Relaxed surfaces of CaAl12Si4O27 (P-3)

Miller indices refer to the conventional cell with roughly a = 7.2 Å, c = 8.6 Å. A slab's termination, or an adsorbate's site, needn't be the most stable one. Unless it was free, the lattice is the bulk crystal's, which may come from another functional.

A (11-22) slab (72 Al, 6 Ca, 162 O and 24 Si atoms), relaxed in r2SCAN+rVV10 with the first 96 atoms held:
264
Lattice="11.2228 0 0 0 12.5043 0 0 0 32.1406" pbc="T T F"
O 5.935 6.901 13.037
O 3.219 10.621 13.004
O 8.848 4.646 13.115
O 0.682 2.084 13.303
O 6.284 4.168 13.31
O 9.341 1.606 13.498
O 3.747 8.136 13.609
O 1.031 11.856 13.576
O 6.545 1.407 13.728
O 9.456 11.48 13.839
Al 2.505 2.295 13.944
Si 5.576 8.336 13.906
Al 8.046 0.314 14.015
O 4.076 5.283 14.023
O 1.412 9.327 14.03
O 6.859 11.378 14.101
O 4.299 2.853 14.289
Al 0.359 7.857 14.311
Si 10.606 2.084 14.394
Al 5.948 5.714 14.44
O 1.675 6.534 14.378
O 7.153 8.679 14.487
O 9.989 8.882 14.474
Al 8.579 7.544 14.65
Ca 4.644 0 14.688
Al 6.184 2.833 14.72
Al 0.709 4.961 14.727
O 10.255 6.252 14.688
Al 3.104 9.671 14.657
O 10.522 3.622 14.903
O 2.135 3.826 14.89
Al 3.34 6.79 14.937
O 7.613 5.971 14.999
Si 9.905 10.42 14.983
Al 8.929 4.647 15.065
O 4.989 9.652 15.088
O 2.429 1.126 15.275
O 7.876 3.177 15.347
O 5.212 7.221 15.354
Al 6.783 10.209 15.433
Al 1.242 12.191 15.362
O 11.055 1.024 15.538
Si 3.712 4.168 15.471
O 2.743 11.097 15.649
O 8.257 0.649 15.801
O 5.541 4.368 15.767
O 11.17 10.899 15.879
O 3.004 8.336 16.067
O 8.606 10.42 16.074
O 3.353 5.604 16.339
O 0.44 7.858 16.262
O 6.069 1.884 16.373
O 8.867 7.66 16.492
O 0.555 5.228 16.603
Si 7.898 2.084 16.669
Al 4.827 8.547 16.707
O 3.734 3.075 16.794
Al 10.368 6.566 16.778
O 6.398 11.535 16.787
O 9.181 5.126 16.865
O 3.997 0.282 17.142
Al 2.681 1.605 17.075
O 6.621 9.105 17.052
O 1.088 2.63 17.237
Si 1.705 8.336 17.158
Al 8.27 11.966 17.204
O 9.475 2.426 17.251
Al 10.901 1.292 17.413
Al 5.426 3.419 17.421
O 1.355 0 17.452
Ca 6.966 6.252 17.452
Al 8.506 9.085 17.484
Al 3.031 11.213 17.491
Al 5.662 0.538 17.7
Si 1.004 4.168 17.747
O 1.621 9.874 17.667
O 4.457 10.078 17.654
Al 0.028 10.899 17.829
O 9.935 12.223 17.762
O 7.311 3.399 17.852
O 4.751 7.378 18.039
O 7.534 0.969 18.118
Al 3.564 5.939 18.126
O 10.198 9.429 18.111
Al 9.105 3.957 18.197
Si 6.034 10.42 18.235
O 2.154 7.276 18.301
O 5.065 4.845 18.413
O 7.863 10.621 18.531
O 2.269 4.646 18.643
O 10.579 6.901 18.565
O 5.326 2.084 18.83
O 10.928 4.168 18.838
O 2.762 1.606 19.025
O 8.391 8.136 19.137
O 5.675 11.856 19.103
O 1.34 7.013 7.536
O 7.473 2.04 7.757
O 4.722 1.581 7.946
O 1.924 1.409 8.163
O 10.425 8.156 8.213
O 4.789 11.508 8.294
Al 3.449 0.349 8.462
O 10.735 5.336 8.491
O 7.944 9.195 8.463
Si 6.075 2.033 8.611
Al 8.967 2.354 8.594
Si 0.929 8.196 8.562
O 2.193 11.514 8.64
O 10.775 2.768 8.721
O 8.049 6.476 8.724
Al 1.28 5.793 8.824
O 2.591 8.695 8.869
O 5.306 8.833 8.865
Al 6.925 7.913 8.985
O 5.884 3.729 9.055
O 3.112 5.827 9.065
Al 9.774 6.711 9.149
Al 9.503 9.495 9.103
Al 1.457 2.691 9.17
Al 3.962 7.517 9.213
Ca 0.294 12.5 9.218
O 8.682 3.944 9.287
Al 7.207 5.011 9.332
O 5.606 6.331 9.317
Si 5.247 10.447 9.342
O 0.441 9.647 9.494
Al 4.317 4.591 9.633
O 9.029 1.073 9.77
O 3.218 3.179 9.793
Si 10.352 4.215 9.774
Al 2.213 10.241 9.794
O 6.464 1.075 9.961
O 0.813 7.192 9.999
O 9.312 11.074 9.955
Al 7.814 12.228 10.021
O 0.97 4.312 10.068
O 3.641 0.668 10.301
O 6.545 10.891 10.27
O 3.998 10.39 10.544
O 9.592 8.301 10.566
O 9.925 5.635 10.728
O 7.014 7.862 10.829
O 1.414 1.866 10.86
O 4.14 7.627 11.006
Si 3.27 2.085 11.115
O 7.096 5.205 11.125
O 10.328 3.13 11.2
Al 0.199 8.542 11.168
Al 5.686 6.571 11.273
O 1.766 11.544 11.282
O 4.49 5.13 11.355
Al 9.332 1.643 11.549
O 1.982 9.117 11.534
O 10.587 0.274 11.621
Al 3.638 11.965 11.644
O 4.848 2.48 11.696
O 7.695 2.622 11.702
Si 8.323 8.337 11.661
Al 6.232 1.318 11.839
Al 0.792 3.42 11.846
Al 9.634 11.207 11.941
O 7.95 12.458 11.903
Ca 2.219 6.34 12.006
Al 3.842 9.111 11.952
O 8.221 9.892 12.119
O 11.039 10.08 12.094
Al 1.042 0.532 12.194
Si 7.589 4.145 12.246
O 5.314 12.225 12.207
O 2.661 3.398 12.315
Al 6.599 10.887 12.295
Al 10.136 5.938 12.525
O 0.096 7.39 12.53
O 2.914 0.982 12.606
O 5.553 9.423 12.577
Al 4.433 3.96 12.688
Si 1.404 10.422 12.685
O 0.429 4.853 12.84
O 8.736 7.264 12.794
O 11.181 1.399 19.301
O 2.874 11.493 19.347
Al 7.177 2.292 19.452
O 8.696 5.271 19.534
Si 10.206 8.334 19.456
Al 1.474 0.314 19.615
O 6.057 9.334 19.563
O 0.292 11.366 19.61
O 8.949 2.854 19.826
Al 5.011 7.87 19.845
Si 4.021 2.107 19.894
Al 10.568 5.72 19.947
O 6.296 6.531 19.934
O 0.571 8.677 20.047
O 3.389 8.864 20.022
Ca 9.391 12.416 20.135
O 3.66 6.299 20.238
Al 1.976 7.55 20.2
Al 7.768 9.645 20.188
Al 10.818 2.832 20.294
Al 5.378 4.935 20.301
O 3.915 3.63 20.439
O 6.762 3.773 20.444
O 1.023 5.978 20.519
Al 7.972 6.792 20.496
Si 3.287 10.419 20.479
Al 2.278 4.609 20.592
O 9.628 9.64 20.606
O 7.12 1.122 20.785
O 1.282 3.122 20.941
O 9.844 7.212 20.858
Al 5.924 12.185 20.868
O 4.514 1.047 21.015
Si 8.34 4.167 21.026
Al 0.189 10.215 20.972
O 7.47 11.129 21.135
O 10.196 4.387 21.281
O 4.596 10.894 21.312
O 1.685 0.617 21.413
O 7.612 8.367 21.597
O 2.018 10.455 21.574
O 7.969 5.584 21.84
O 5.065 7.866 21.87
O 10.64 1.94 22.073
Al 3.796 6.528 22.119
O 10.797 11.564 22.142
O 5.146 5.177 22.179
O 2.298 7.682 22.186
O 8.392 3.073 22.348
Al 9.397 8.515 22.346
Si 1.258 2.037 22.367
O 2.581 5.179 22.37
Al 7.293 1.661 22.507
O 11.169 9.109 22.646
Al 4.403 1.242 22.809
Si 6.363 8.309 22.798
O 6.004 12.425 22.824
O 2.928 2.308 22.854
Ca 0.093 6.257 22.922
Al 7.648 11.24 22.927
Al 10.153 3.561 22.971
Al 2.107 9.261 23.038
Al 1.836 12.045 22.992
O 8.498 0.425 23.075
O 5.726 2.523 23.086
Al 4.685 10.844 23.156
Al 10.33 0.459 23.317
O 6.304 9.924 23.275
O 9.019 10.062 23.272
O 0.835 3.485 23.42
O 3.561 12.28 23.416
Al 2.643 3.898 23.547
Si 5.535 4.219 23.53
O 9.417 7.242 23.5
O 0.875 0.916 23.649
Si 10.681 10.561 23.579
Al 8.161 5.903 23.679
O 3.666 9.561 23.678
O 6.822 7.249 23.847
O 1.185 10.6 23.927
O 9.686 4.843 23.978
O 6.888 4.671 24.195
O 4.137 4.212 24.384
O 10.27 11.743 24.604
